Relaxed structures: amorphous SiO2/HfO2 with an oxide layer of 75% P and 25% Mg

Each slab has the added oxide between SiO2 below and HfO2 above. Learned potentials melted, quenched and relaxed it. DFT then relaxed only its middle, for up to 12 steps.

A slab (Hf24Mg2O113P6Si24), relaxed in r2SCAN:
169
Lattice="10.5 0 0 0 10.5 0 0 0 30" pbc="T T F"
O 7.592 0.254 5.368
O 5.003 0.852 5.359
O 8.409 8.034 5.374
O 2.281 0.068 5.645
O 10.147 10.115 5.594
O 7.334 5.437 5.746
O 4.732 4.597 5.808
O 6.743 2.852 5.914
Si 8.635 9.6 5.896
Si 6.46 1.243 6.029
O 3.147 2.494 6.112
O 2.041 4.934 6.082
Si 3.574 0.929 6.157
O 9.927 5.965 6.179
Si 8.407 6.592 6.204
Si 6.264 4.363 6.364
Si 3.355 4.049 6.497
Si 0.918 10.482 6.543
Si 0.693 5.272 6.95
O 0.814 1.424 7.265
O 8.428 9.501 7.505
O 3.861 0.274 7.633
O 6.341 0.931 7.621
O 0.218 3.897 7.614
O 7.872 6.981 7.696
O 0.94 9.397 7.747
O 5.873 8.886 7.812
O 6.105 4.55 7.995
O 3.555 4.084 8.122
O 1.153 6.205 8.177
Si 7.405 8.448 8.201
Si 5.293 10.36 8.273
Si 0.314 2.493 8.356
O 9.287 2.164 8.749
Si 4.897 4.13 9.036
Si 0.47 9.441 9.347
O 1.156 2.725 9.73
Si 0.999 6.534 9.724
O 0.109 7.901 9.754
O 7.569 8.444 9.791
O 4.989 10.143 9.815
O 9.731 10.407 9.785
Si 8.89 1.288 10.045
O 5.312 2.853 9.956
O 4.811 5.455 9.993
O 7.278 1.083 10.22
O 2.504 6.841 10.306
O 1.667 9.946 10.363
O 0.419 5.235 10.496
Si 3.517 5.729 10.901
Si 1.218 3.837 10.966
O 2.795 4.312 11.044
Si 6.177 1.998 11.054
O 9.267 2.133 11.366
Si 7.533 8.324 11.369
Si 4.998 9.966 11.409
O 7.567 6.742 11.824
O 5.193 0.997 11.894
O 6.206 9.023 11.931
O 3.646 9.237 11.893
Si 2.055 9.48 11.864
O 8.859 8.964 12.042
O 6.953 2.859 12.173
O 1.031 8.249 12.236
O 4.084 6.311 12.331
O 0.805 3.354 12.384
O 8.66 4.659 12.518
Si 8.549 2.961 12.593
Si 10.061 8.341 12.915
P 8.281 6.034 13.03
O 9.647 6.792 13.244
O 1.818 10.416 13.194
P 3.832 6.319 13.845
O 9.114 2.533 13.988
Mg 0.535 2.764 14.149
O 2.359 6.457 14.192
O 10.211 9.256 14.242
O 4.279 4.825 14.299
O 7.469 6.152 14.27
O 4.698 7.308 14.536
Si 1.176 9.889 14.604
O 2.255 3.443 14.86
O 1.107 0.874 15.333
P 3.431 4.111 15.437
Mg 6.343 7.199 15.541
O 1.843 8.826 15.593
O 6.688 9.152 16.026
Hf 1.667 6.889 16.171
O 4.296 3.311 16.393
O 3.056 5.325 16.425
O 0.108 5.784 16.408
O 0.223 2.752 16.509
P 0.801 1.349 16.807
O 6.045 5.693 16.837
O 10.169 0.451 17.301
P 6.041 9.478 17.339
O 5.018 0.139 17.471
O 8.191 4.469 17.488
O 2.021 1.394 17.691
Hf 10.227 4.346 17.701
O 5.215 8.183 17.686
P 6.92 5.185 17.95
O 1.92 7.155 18.137
Hf 3.841 4.345 18.212
O 1.721 4.308 18.533
O 7.142 9.762 18.452
O 7.557 2.204 18.649
O 5.958 4.242 18.813
Hf 9.073 1.02 18.929
O 7.392 6.342 18.858
O 2.46 9.569 18.895
Hf 3.713 7.932 19.028
Hf 3.804 0.644 19.091
O 10.319 2.551 19.277
O 3.57 2.707 19.314
O 10.126 5.364 19.448
O 3.783 5.956 19.354
Hf 1.494 6.118 20.021
O 4.759 9.328 20.032
O 9.95 10.199 20.036
O 5.412 1.175 20.235
Hf 1.633 2.765 20.167
Hf 6.709 2.757 20.277
Hf 8.653 6.355 20.431
O 0.006 7.573 20.436
Hf 1.096 9.364 20.448
Hf 6.609 9.82 20.479
O 2.303 0.888 20.738
O 2.548 7.798 20.823
O 7.847 0.999 20.857
O 7.867 4.469 20.898
O 7.715 8.105 20.9
O 2.196 4.47 20.98
O 1.236 2.709 22.525
O 6.485 2.712 22.536
O 1.234 6.213 22.529
O 6.481 6.215 22.541
O 1.232 9.704 22.525
O 6.479 9.707 22.538
O 3.765 2.708 22.726
O 9.012 2.71 22.73
O 3.764 6.208 22.723
O 9.01 6.21 22.73
O 3.761 9.706 22.731
O 9.008 9.705 22.734
Hf 2.652 0.956 23.008
Hf 7.9 0.957 23.019
Hf 2.65 4.457 23.007
Hf 7.898 4.458 23.022
Hf 2.647 7.956 23.01
Hf 7.894 7.958 23.024
Hf 5.235 2.706 24.119
Hf 10.49 2.706 24.113
Hf 5.229 6.207 24.123
Hf 10.484 6.206 24.115
Hf 5.233 9.706 24.123
Hf 10.488 9.704 24.114
O 1.283 0.954 24.478
O 4.088 0.958 24.542
O 6.53 0.959 24.491
O 9.343 0.958 24.542
O 1.283 4.453 24.482
O 4.086 4.46 24.539
O 6.529 4.455 24.497
O 9.342 4.46 24.544
O 1.283 7.959 24.489
O 4.086 7.954 24.542
O 6.529 7.962 24.502
O 9.341 7.954 24.546

A slab (Hf24Mg2O113P6Si24), relaxed in r2SCAN:
169
Lattice="10.5 0 0 0 10.5 0 0 0 30" pbc="T T F"
O 1.678 7.81 5.29
O 2.26 10.498 5.522
O 1.025 2.388 5.732
O 1.518 5.007 5.787
O 9.948 6.637 5.755
O 4.038 8.484 5.942
Si 2.509 8.99 6.048
O 7.526 5.428 6.061
Si 1.042 6.544 6.071
Si 2.102 1.363 6.397
O 3.497 2.172 6.387
O 5.216 6.1 6.422
O 5.687 0.768 6.547
O 5.747 3.474 6.462
Si 0.705 3.779 6.507
O 9.637 4.157 6.48
Si 9.001 5.64 6.609
Si 6.244 4.941 6.908
Si 4.978 2.168 7.002
Si 4.938 7.596 6.95
O 6.199 8.6 7.222
O 2.074 9.091 7.6
O 1.365 6.654 7.67
Si 6.011 10.142 7.689
O 1.629 1.094 7.946
O 0.963 3.523 8.109
O 8.922 6.267 8.101
O 4.189 7.248 8.318
O 7.383 0.137 8.357
O 9.574 1.588 8.406
O 6.573 4.87 8.515
O 4.911 2.234 8.645
Si 1.471 7.997 8.595
Si 0.591 2.062 8.749
O 4.709 10.22 8.714
O 10.448 8.305 9.023
Si 8.236 1.189 9.224
O 7.316 2.502 9.338
Si 9.204 7.288 9.331
Si 4.48 1.007 9.666
O 7.749 7.934 9.688
Si 6.876 3.95 9.824
Si 3.946 7.256 9.896
O 2.422 7.893 9.944
O 2.993 0.768 10.227
O 0.851 2.152 10.32
O 3.752 5.722 10.338
O 8.208 4.475 10.558
O 8.593 0.587 10.652
O 5.247 7.885 10.697
O 9.673 6.588 10.763
O 5.652 4.039 10.919
O 5.359 1.158 11.005
O 3.192 3.178 10.955
Si 2.232 1.894 11.089
Si 6.852 7.855 11.059
Si 4.117 4.455 11.237
Si 8.61 5.631 11.584
O 7.25 6.48 11.856
O 7.421 9.016 12.03
O 10.423 0.127 12.128
Si 8.87 1.084 12.194
O 9.659 2.523 12.241
Si 5.776 1.476 12.525
O 7.323 1.769 12.464
O 2.007 1.4 12.623
O 1.29 4.109 12.752
O 3.701 4.884 12.766
O 9.35 5.054 12.893
Mg 0.717 7.87 12.941
O 1.827 9.412 13.105
P 1.079 0.211 13.151
Si 10.224 3.692 13.153
O 1.832 6.434 13.407
O 4.89 0.394 13.498
P 2.33 5.032 13.51
Si 8.199 9.103 13.476
O 5.195 2.639 13.629
O 8.601 0.195 13.655
O 9.478 8.135 13.81
O 0.603 0.589 14.546
O 10.255 3.149 14.638
O 7.092 8.804 14.564
P 4.735 1.498 14.677
O 2.542 4.528 14.912
O 3.404 1.857 15.295
O 5.778 1.096 15.692
Hf 9.697 1.573 15.783
Mg 9.393 7.545 15.849
Hf 6.818 9.753 16.232
O 5.016 8.759 16.304
Hf 2.083 3.221 16.442
O 8.8 5.743 16.363
O 8.776 3.195 16.701
O 8.195 0.644 16.807
O 0.463 4.466 16.783
P 9.457 4.528 17.025
O 0.528 7.735 16.97
O 7.903 8.202 17.029
O 0.689 1.764 17.051
P 4.882 8.716 17.81
O 2.919 3.759 18.03
O 3.488 8.907 18.282
O 5.914 9.919 18.306
Hf 7.676 6.714 18.431
P 0.712 7.334 18.415
O 9.204 4.822 18.526
O 6.475 5.167 18.516
O 5.617 7.545 18.475
O 1.689 6.181 18.591
O 9.598 10.291 18.78
O 2.46 0.614 19.044
Hf 7.766 1.049 18.991
O 9.747 7.198 19.027
Hf 0.674 1.2 19.177
O 6.412 2.368 19.45
O 1.106 8.436 19.445
O 9.193 2.23 19.628
Hf 2.385 4.635 19.817
O 1.053 3.063 19.884
Hf 6.089 4.169 20.122
O 7.672 7.911 20.094
Hf 2.794 9.511 20.224
Hf 9.521 9.012 20.251
Hf 9.699 4.051 20.367
Hf 5.81 8.894 20.438
O 4.23 4.867 20.593
O 4.159 7.979 20.649
O 7.776 10.406 20.662
O 7.867 4.974 20.787
O 0.71 5.339 20.813
O 0.698 10.431 20.822
O 4.502 10.492 20.779
O 2.556 3.997 22.42
O 6.058 3.997 22.422
O 9.558 3.999 22.424
O 2.558 9.247 22.409
O 6.055 9.249 22.41
O 9.558 9.252 22.408
O 2.557 1.273 22.604
O 6.057 1.274 22.608
O 9.557 1.278 22.605
O 2.558 6.521 22.615
O 6.058 6.522 22.613
O 9.558 6.524 22.604
Hf 0.806 0.159 22.891
Hf 4.306 0.157 22.89
Hf 7.807 0.16 22.89
Hf 0.806 5.407 22.904
Hf 4.307 5.407 22.905
Hf 7.808 5.406 22.906
Hf 2.557 2.739 24
Hf 6.057 2.739 24.002
Hf 9.557 2.74 24.004
Hf 2.558 7.995 23.997
Hf 6.058 7.996 23.996
Hf 9.558 7.994 23.991
O 0.807 1.59 24.422
O 4.305 1.591 24.42
O 7.807 1.59 24.424
O 0.808 4.033 24.376
O 4.306 4.032 24.375
O 7.806 4.032 24.378
O 0.803 6.845 24.426
O 4.308 6.846 24.429
O 7.811 6.846 24.426
O 0.806 9.285 24.362
O 4.305 9.286 24.363
O 7.804 9.285 24.359

A slab (Hf24Mg2O113P6Si24), relaxed in r2SCAN:
169
Lattice="10.5 0 0 0 10.5 0 0 0 30" pbc="T T F"
O 5.72 2.302 5.344
O 0.426 2.668 5.279
O 3.056 2.138 5.402
O 8.345 2.953 5.432
O 6.562 4.777 5.91
Si 6.883 3.196 6.04
Si 9.728 3.36 6.14
Si 4.426 1.811 6.192
Si 1.737 2.535 6.235
O 4.343 6.039 6.234
O 10.031 4.957 6.265
O 3.531 8.483 6.313
O 1.696 6.511 6.413
O 4.562 0.267 6.569
Si 3.181 6.99 6.814
O 1.871 3.975 7.004
Si 5.746 5.693 6.959
Si 0.891 5.282 7.105
O 1.403 1.349 7.311
O 6.633 6.939 7.447
Si 4.098 9.515 7.436
O 4.299 2.592 7.616
O 6.863 2.815 7.634
O 9.836 2.84 7.694
O 9.449 0.381 8.169
Si 0.095 1.511 8.267
O 5.412 4.876 8.32
O 5.341 8.984 8.325
Si 5.512 3.273 8.434
O 3.284 7.019 8.449
O 7.892 8.933 8.496
O 0.522 5.616 8.643
O 2.936 9.624 8.587
Si 6.588 8.017 8.651
Si 2.702 8.255 9.368
Si 8.502 10.24 9.43
O 1.117 7.984 9.51
O 0.498 1.818 9.825
O 5.429 2.732 9.919
Si 0.683 6.491 9.957
O 6.464 7.143 10.076
O 8.635 1.444 10.285
O 7.011 10.246 10.287
O 9.656 9.535 10.409
O 2.92 2.199 10.779
O 3.398 8.138 10.827
O 9.844 6.619 10.879
P 9.883 1.992 10.97
O 1.863 6.038 11.033
O 1.884 10.195 11.072
O 4.577 0.12 11.197
O 6.672 4.555 11.165
Si 6.07 6.059 11.193
Si 3.091 0.693 11.444
Si 5.842 3.174 11.408
O 4.479 5.932 11.434
Si 0.315 9.93 11.445
Si 6.173 0.312 11.517
O 9.852 3.325 11.58
Si 3.16 6.797 11.673
O 6.507 1.84 12.022
O 10.348 0.886 12.059
Si 3.093 2.844 12.274
Si 10.052 7.251 12.343
O 4.564 3.502 12.382
O 0.427 8.601 12.413
O 1.949 3.884 12.716
O 6.579 6.512 12.702
O 6.496 9.911 12.84
O 3.001 1.356 12.983
O 8.668 7.735 13.081
O 0.147 6.037 13.293
O 2.934 7.147 13.273
Si 1.052 4.734 13.692
P 7.515 6.957 13.809
Si 6.437 9.651 14.4
O 10.486 3.839 14.541
O 6.666 7.977 14.61
O 8.143 5.956 14.709
O 2.144 5.355 14.788
P 2.504 6.911 14.786
O 7.909 10.164 15.056
O 1.236 7.614 15.179
O 5.164 9.939 15.265
Mg 9.938 6.725 15.459
O 3.676 7.176 15.691
O 8.69 3.12 16.037
P 10.244 3.625 16.055
O 9.038 8.198 16.281
P 8.381 9.535 16.406
Mg 4.854 8.514 16.506
O 0.589 2.633 16.693
O 10.178 5.061 16.712
O 9.367 0.014 17.076
O 6.797 4.248 17.233
O 7.023 9.382 17.192
P 7.799 3.122 17.317
O 7.28 1.755 17.669
O 8.757 3.549 18.517
O 4.67 9.22 18.487
O 4.789 6.559 18.582
O 4.743 1.22 18.749
O 1.374 6.498 18.673
O 1.438 9.225 18.684
Hf 6.439 0.003 18.842
O 1.425 1.218 18.778
O 1.409 4.042 18.85
O 8.296 6.279 18.767
O 4.704 4.057 18.864
Hf 10.198 5.327 18.931
Hf 10.284 10.421 18.904
Hf 6.398 5.39 18.967
Hf 3.065 0.119 19.135
Hf 3.055 5.316 19.145
O 8.37 9.585 19.266
O 9.923 1.497 20.203
Hf 1.313 2.648 20.239
Hf 4.84 2.634 20.239
Hf 1.35 7.905 20.229
Hf 8.346 7.85 20.249
Hf 4.804 7.964 20.199
O 6.715 1.543 20.304
Hf 8.343 2.677 20.375
O 10.101 6.799 20.413
O 3.111 6.774 20.542
O 6.527 6.867 20.455
O 3.089 1.556 20.597
O 6.676 4.114 20.598
O 6.283 9.412 20.617
O 10.04 4.085 20.68
O 3.118 9.331 20.7
O 10.306 9.31 20.708
O 3.058 4.066 20.765
O 1.336 2.939 22.373
O 4.838 2.939 22.37
O 8.346 2.937 22.374
O 1.336 8.191 22.363
O 4.837 8.192 22.364
O 8.341 8.186 22.365
O 1.336 0.218 22.557
O 4.84 0.218 22.559
O 8.339 0.214 22.555
O 1.334 5.465 22.565
O 4.836 5.464 22.567
O 8.338 5.464 22.566
Hf 3.086 9.603 22.843
Hf 6.588 9.601 22.847
Hf 10.087 9.597 22.843
Hf 10.086 4.347 22.86
Hf 3.084 4.35 22.856
Hf 6.587 4.352 22.857
Hf 1.335 6.939 23.949
Hf 4.834 6.94 23.95
Hf 1.336 1.682 23.953
Hf 4.839 1.686 23.952
Hf 8.34 1.679 23.953
Hf 8.337 6.937 23.952
O 3.088 2.977 24.327
O 6.586 2.978 24.327
O 10.088 2.974 24.335
O 3.083 8.231 24.316
O 6.583 8.232 24.322
O 10.087 8.229 24.321
O 3.087 0.536 24.372
O 6.591 0.536 24.375
O 10.085 0.531 24.373
O 3.084 5.79 24.38
O 6.586 5.792 24.379
O 10.084 5.788 24.383

A slab (Hf24Mg2O113P6Si24), relaxed in r2SCAN:
169
Lattice="10.5 0 0 0 10.5 0 0 0 30" pbc="T T F"
O 8.34 2.939 5.24
O 9.342 5.638 5.48
O 2.795 9.296 5.671
O 4.373 0.968 5.828
O 0.444 3.66 5.838
O 0.24 7.899 5.804
Si 9.357 4.074 5.926
O 2.63 5.498 5.945
O 7.881 7.636 6.201
Si 9.432 7.019 6.347
O 5.598 9.187 6.251
O 2.979 3.093 6.445
O 5.832 3.13 6.369
Si 4.148 9.952 6.376
O 5.072 6.774 6.538
Si 1.552 8.604 6.543
Si 7.42 2.819 6.649
Si 1.805 4.212 6.57
Si 4.413 2.364 6.677
Si 6.339 7.835 6.815
Si 3.541 6.37 6.993
O 8.438 3.956 7.324
O 2.469 7.542 7.408
O 0.802 9.751 7.407
O 7.462 1.465 7.582
O 9.897 6.681 7.888
O 1.189 4.68 8.027
O 3.784 10.035 7.968
O 4.423 2.023 8.265
O 3.766 5.393 8.268
O 6.7 7.83 8.392
Si 0.62 0.262 8.646
O 9.77 1.144 8.633
O 1.883 1.278 8.647
Si 3.447 0.871 8.83
Si 0.252 5.694 8.888
Si 8.202 1.289 9.036
O 5.979 5.592 9.537
Si 4.425 5.201 9.714
O 9.706 4.867 9.768
Si 6.662 7.033 9.82
O 7.512 0.097 9.915
O 7.993 2.626 9.908
O 1.163 6.49 10.005
O 0.628 10.058 10.11
O 3.675 0.635 10.378
O 4.266 3.721 10.386
O 7.959 6.561 10.708
O 5.775 8.107 10.65
O 3.833 6.225 10.8
Si 9.058 5.413 11.147
Si 7.835 2.823 11.507
O 8.997 9.283 11.478
Si 0.074 9.533 11.522
Si 7.765 10.337 11.529
Si 1.075 6.743 11.635
Si 4.842 3.425 11.893
O 6.423 3.459 11.865
O 1.026 8.326 11.901
Si 3.674 0.676 11.967
O 8.768 4.051 11.976
O 8.074 1.33 12.139
O 10.154 6.14 12.084
Si 5.356 8.652 12.118
O 4.533 1.94 12.434
Si 3.834 6.127 12.443
O 6.64 9.615 12.442
O 4.128 9.696 12.368
O 2.239 1.057 12.65
O 2.232 6.254 12.666
O 0.104 0.03 12.833
O 4.331 4.629 12.847
O 4.866 7.313 12.899
P 1.271 0.506 13.722
O 0.677 1.688 14.521
O 1.897 10.005 14.603
O 4.135 6.147 15.164
O 4.199 8.758 15.498
O 3.196 1.978 15.783
O 9.089 1.617 15.992
P 0.039 1.781 16.034
O 7.369 3.994 15.975
Mg 3.292 10.418 15.953
P 3.983 7.375 16.054
Mg 5.551 5.114 16.236
O 0.602 3.16 16.445
O 2.582 7.378 16.76
O 10.096 8.098 16.79
O 0.747 0.732 16.963
P 3.735 2.321 17.143
O 5.071 7.065 17.131
O 4.671 3.541 17.239
P 7.762 3.994 17.422
O 7.517 7.961 17.376
O 4.443 0.942 17.512
P 8.924 8.037 17.78
O 9.182 4.413 17.886
O 6.778 5.107 17.994
Hf 1.111 7.409 18.059
O 2.6 2.559 18.239
O 7.378 2.769 18.343
Hf 0.634 3.743 18.352
O 1.47 5.511 18.513
O 9.442 6.882 18.718
O 1.501 9.28 18.676
O 9.164 9.389 18.707
O 4.103 9.215 18.892
Hf 0.254 0.31 18.957
O 10.039 2.195 19.064
O 4.161 5.692 19.093
Hf 5.304 7.492 19.124
Hf 5.388 0.34 19.318
Hf 5.546 4.163 19.404
O 4.851 2.297 19.603
O 6.483 9.092 19.637
O 6.599 6.445 20.175
O 1.692 7.407 20.187
O 1.764 0.658 20.284
O 7.121 0.848 20.302
Hf 8.391 2.452 20.331
O 1.695 3.8 20.306
Hf 2.685 5.627 20.421
Hf 8.414 5.835 20.444
Hf 2.772 9.187 20.398
Hf 3.008 2.298 20.482
O 7.101 3.997 20.615
Hf 8.172 9.468 20.566
O 9.563 0.453 20.85
O 4.197 0.351 20.94
O 9.553 4.16 20.901
O 4.146 7.613 20.921
O 4.144 4.13 21.026
O 9.13 7.663 21.034
O 3.002 2.319 22.592
O 8.253 2.318 22.583
O 3.003 5.818 22.594
O 8.254 5.818 22.582
O 3.002 9.32 22.593
O 8.252 9.32 22.583
O 0.28 2.316 22.783
O 5.527 2.314 22.788
O 0.281 5.816 22.781
O 5.528 5.813 22.786
O 0.279 9.314 22.784
O 5.527 9.314 22.788
Hf 4.414 0.565 23.08
Hf 9.667 0.565 23.068
Hf 4.414 4.064 23.079
Hf 9.666 4.065 23.067
Hf 4.416 7.564 23.078
Hf 9.667 7.564 23.067
Hf 1.749 2.314 24.175
Hf 7.004 2.313 24.17
Hf 1.749 5.814 24.175
Hf 7.003 5.813 24.169
Hf 1.75 9.313 24.176
Hf 7.004 9.313 24.17
O 8.297 0.567 24.54
O 8.296 4.066 24.538
O 3.044 7.567 24.549
O 8.296 7.566 24.537
O 0.603 0.564 24.596
O 3.044 0.568 24.552
O 5.857 0.563 24.601
O 0.602 4.066 24.597
O 3.044 4.064 24.551
O 5.856 4.064 24.6
O 0.602 7.563 24.598
O 5.856 7.563 24.601

A slab (Hf24Mg2O113P6Si24), relaxed in r2SCAN:
169
Lattice="10.5 0 0 0 10.5 0 0 0 29" pbc="T T F"
O 9.453 3.037 5.049
O 6.88 1.986 5.059
O 0.9 5.006 5.153
O 8.8 5.603 5.274
O 7.811 8.13 5.294
O 8.746 0.333 5.432
O 3.539 5.602 5.45
Si 8.409 1.913 5.635
O 6.226 5.941 5.553
O 4.389 0.881 5.712
Si 9.922 4.499 5.669
O 1.839 7.519 5.663
O 4.967 3.49 5.758
Si 2.026 5.938 5.916
Si 7.684 6.596 5.896
Si 5.539 1.998 5.982
O 10.185 8.838 5.982
Si 8.664 9.329 6.043
O 2.057 10.131 5.964
Si 4.941 5.082 6.069
Si 1.22 8.806 6.406
Si 3.386 0.126 6.753
O 8.416 2.32 7.206
O 10.035 4.465 7.298
O 3.985 9.291 7.439
O 5.978 1.661 7.528
O 1.813 5.718 7.517
O 7.998 6.759 7.51
O 8.048 9.364 7.563
O 4.933 5.23 7.672
O 3.024 1.074 7.997
O 1.264 8.725 8.027
O 1.68 3.224 8.095
Si 0.859 4.606 8.212
O 5.887 7.891 8.221
Si 7.259 2.281 8.322
Si 7.469 8.053 8.362
Si 4.512 8.521 8.74
Si 2.76 2.336 8.898
O 4.15 3.1 9.022
O 6.694 3.653 9.032
Si 5.171 4.312 8.972
Si 0.788 9.069 9.54
O 8.044 1.464 9.559
O 4.875 9.882 9.629
O 10.124 10.242 9.566
O 0.42 5.046 9.685
O 3.719 7.48 9.686
O 7.866 8.11 9.867
O 0.383 7.671 10.245
O 4.814 5.196 10.251
O 2.294 1.863 10.36
O 1.989 9.726 10.381
Si 8.994 0.461 10.48
Si 0.662 6.177 10.833
Si 3.795 6.313 10.818
Si 5.274 10.418 11.131
O 2.258 5.995 11.194
Si 2.404 0.516 11.268
O 6.149 1.234 11.314
Si 7.489 8.52 11.413
O 8.434 9.845 11.493
Mg 7.387 2.696 11.566
O 9.453 1.564 11.673
O 5.977 9.018 11.656
O 3.839 0.186 11.89
O 10.148 5.903 12.045
O 7.814 7.13 12.085
O 7.918 4.417 12.176
O 4.618 6.503 12.236
O 1.333 0.776 12.448
Si 8.586 5.794 12.582
Si 10.436 1.303 12.982
P 4.361 6.53 13.757
O 10.281 2.581 14.037
O 3.05 7.159 13.991
O 7.267 9.164 13.975
O 2.64 3.39 14.165
O 8.453 6.151 14.2
O 10.083 0.314 14.288
O 5.599 7.278 14.328
O 4.546 5.109 14.426
P 6.23 8.658 14.861
O 4.915 9.624 14.861
O 0.257 6.363 14.973
P 3.338 4.213 15.221
P 10.084 1.577 15.296
P 9.344 6.433 15.457
Mg 1.841 7.149 15.505
O 3.323 0.78 15.784
O 8.721 1.711 15.926
O 2.581 5.395 15.957
P 3.854 9.896 15.977
O 2.81 8.776 16.053
O 9.084 7.754 16.213
O 0.742 1.619 16.251
O 6.511 8.392 16.3
O 8.91 5.325 16.395
O 3.923 3.482 16.496
O 4.449 9.781 17.403
Hf 2.573 1.675 17.54
O 9.414 10.292 17.735
O 1.532 6.914 17.798
Hf 8.024 8.67 17.768
O 6.911 10.449 17.85
O 6.831 3.206 17.856
O 9.384 3.251 17.95
O 1.698 3.433 17.934
O 4.117 6.856 17.928
Hf 8.285 1.512 18.009
Hf 2.803 5.172 18.03
O 1.835 10.305 18.031
Hf 8.069 4.829 18.119
O 7.18 6.704 18.086
Hf 2.897 8.501 18.283
O 4.298 1.617 18.784
O 4.352 4.773 19.216
O 9.542 8.334 19.21
Hf 5.6 6.807 19.328
Hf 0.225 10.292 19.3
Hf 5.528 10.33 19.286
Hf 5.534 3.178 19.372
Hf 0.254 3.269 19.381
O 9.577 5.215 19.424
Hf 0.264 6.811 19.432
O 9.558 1.468 19.62
O 1.544 1.603 19.722
O 6.808 8.611 19.688
O 4.314 8.679 19.683
O 1.642 5.131 19.813
O 6.76 1.507 19.876
O 6.792 4.97 19.86
O 1.556 8.525 19.871
O 0.417 3.293 21.476
O 5.668 3.297 21.484
O 0.416 6.796 21.476
O 5.668 6.798 21.483
O 0.418 10.297 21.48
O 5.669 10.3 21.483
O 2.948 3.299 21.671
O 8.197 3.3 21.677
O 2.947 6.797 21.676
O 8.197 6.801 21.683
O 2.949 10.296 21.674
O 8.198 10.302 21.678
Hf 1.833 1.547 21.957
Hf 7.083 1.55 21.967
Hf 1.835 5.046 21.958
Hf 7.085 5.05 21.968
Hf 1.835 8.547 21.959
Hf 7.086 8.551 21.966
Hf 4.419 3.297 23.067
Hf 9.673 3.297 23.064
Hf 4.421 6.796 23.068
Hf 9.675 6.798 23.067
Hf 4.421 10.297 23.066
Hf 9.672 10.3 23.066
O 0.471 1.548 23.436
O 5.719 1.547 23.443
O 0.471 5.045 23.433
O 5.719 5.049 23.442
O 0.471 8.543 23.435
O 5.719 8.547 23.439
O 3.276 1.55 23.483
O 8.527 1.551 23.491
O 3.276 5.047 23.488
O 8.53 5.048 23.494
O 3.277 8.548 23.489
O 8.529 8.554 23.493
